Relaxed point defects in Hf4ZrN5 (I4/m)

Each is one defect in a periodic cell, named by the atoms that it adds and removes. Nearby atoms may have rearranged, and its site needn't be the most stable one. Unless it was free, the lattice is the bulk crystal's, which may come from another functional.

Bi in place of one Zr atom (BiHf32N40Zr7), relaxed in r2SCAN:
80
Lattice="-7.1798 7.1798 0 7.1798 0 9.0657 14.3596 14.3596 18.1314" pbc="T T T"
N -1.385 4.33 2.265
Hf -4.991 7.942 2.308
Hf 1.443 2.861 4.532
N 0.725 4.993 4.528
N -2.186 6.459 4.528
Hf -2.856 8.621 4.535
N 0.003 7.181 6.721
N 4.327 1.386 6.803
Zr 3.593 3.592 6.81
Hf 0.763 4.996 6.76
N 2.859 5.798 6.803
Hf 2.189 7.942 6.76
Hf -0.757 9.367 6.76
N -1.385 11.51 6.803
N 6.431 2.261 9.067
N 3.593 3.592 9.067
Hf 5.728 4.362 9.067
Hf 2.919 5.71 9.067
N 4.989 6.488 9.067
Bi 0.003 7.182 9.067
N 2.263 7.933 9.066
Hf 4.364 8.636 9.067
Hf 1.475 10.097 9.067
N 0.697 12.168 9.067
N 8.567 2.858 11.33
Hf 7.926 5.016 11.344
Hf 5.017 6.438 11.344
N 7.183 7.181 11.308
N 4.332 8.57 11.331
Hf 6.44 9.347 11.344
Zr 3.593 10.772 11.324
N 5.799 11.505 11.33
N 2.854 12.974 11.331
Hf 2.169 15.105 11.344
Hf 10.042 5.742 13.601
Zr 7.183 7.182 13.551
N 9.372 7.903 13.593
N 6.461 9.37 13.593
Hf 8.623 10.041 13.602
N 3.593 10.771 13.6
Hf 5.743 11.502 13.598
N 7.905 12.173 13.606
N 4.994 13.639 13.606
Zr 7.183 14.361 13.649
Hf 4.324 15.801 13.599
Hf 12.197 6.438 15.855
N 11.512 8.57 15.869
N 8.567 10.038 15.87
Zr 10.773 10.771 15.875
Hf 7.926 12.195 15.855
N 10.034 12.974 15.869
N 7.183 14.361 15.892
Hf 9.349 15.104 15.856
Hf 6.44 16.527 15.855
N 5.799 18.685 15.869
N 13.67 9.375 18.132
N 10.773 10.771 18.132
Hf 12.891 11.445 18.133
Hf 10.002 12.906 18.133
N 12.103 13.61 18.132
Zr 7.183 14.362 18.132
N 9.376 15.055 18.132
Hf 11.447 15.833 18.132
Hf 8.638 17.181 18.132
N 7.935 19.282 18.132
N 15.751 10.033 20.397
Hf 15.123 12.175 20.439
Hf 12.177 13.601 20.439
N 11.507 15.745 20.396
Hf 13.603 16.547 20.439
Zr 10.772 17.951 20.39
N 10.039 20.157 20.396
N 14.363 14.361 20.479
Hf 17.222 12.922 22.664
N 16.551 15.083 22.672
N 13.64 16.55 22.672
N 10.773 17.951 22.665
Hf 12.923 18.682 22.667
Hf 19.356 13.601 24.892
N 15.751 17.213 24.934
